Relaxed crystal structures

HfV3C (Pnma), relaxed in r2SCAN:
{"group": "Pnma", "cell": {"a": 7.821, "b": 3.116, "c": 10.53}, "sites": [["Hf", "4c", 0.1762, 0.25, 0.0195], ["V", "4c", 0.0487, 0.25, 0.4195], ["V", "4c", 0.3498, 0.25, 0.279], ["V", "4c", 0.3969, 0.25, 0.7373], ["C", "4c", 0.1371, 0.25, 0.6322]]}

ZrNb3C (Pnma), relaxed in r2SCAN:
{"group": "Pnma", "cell": {"a": 8.492, "b": 3.324, "c": 11.467}, "sites": [["Zr", "4c", 0.178, 0.25, 0.0217], ["Nb", "4c", 0.0492, 0.25, 0.4178], ["Nb", "4c", 0.3395, 0.25, 0.2787], ["Nb", "4c", 0.4058, 0.25, 0.7254], ["C", "4c", 0.1413, 0.25, 0.6298]]}

HfNb3C (Pnma), relaxed in r2SCAN:
{"group": "Pnma", "cell": {"a": 8.44, "b": 3.307, "c": 11.448}, "sites": [["Hf", "4c", 0.1768, 0.25, 0.0209], ["Nb", "4c", 0.049, 0.25, 0.4179], ["Nb", "4c", 0.3373, 0.25, 0.2788], ["Nb", "4c", 0.4086, 0.25, 0.7237], ["C", "4c", 0.1454, 0.25, 0.6276]]}

ZrTa3C (Pnma), relaxed in r2SCAN:
{"group": "Pnma", "cell": {"a": 8.546, "b": 3.319, "c": 11.412}, "sites": [["Zr", "4c", 0.1799, 0.25, 0.0178], ["Ta", "4c", 0.051, 0.25, 0.4164], ["Ta", "4c", 0.3384, 0.25, 0.2796], ["Ta", "4c", 0.4063, 0.25, 0.7218], ["C", "4c", 0.1367, 0.25, 0.6327]]}

ZrNb3C (Pnma), relaxed in LDA:
{"group": "Pnma", "cell": {"a": 8.367, "b": 3.275, "c": 11.259}, "sites": [["Zr", "4c", 0.1779, 0.25, 0.0226], ["Nb", "4c", 0.0486, 0.25, 0.4174], ["Nb", "4c", 0.3392, 0.25, 0.2794], ["Nb", "4c", 0.4057, 0.25, 0.7248], ["C", "4c", 0.1421, 0.25, 0.6301]]}
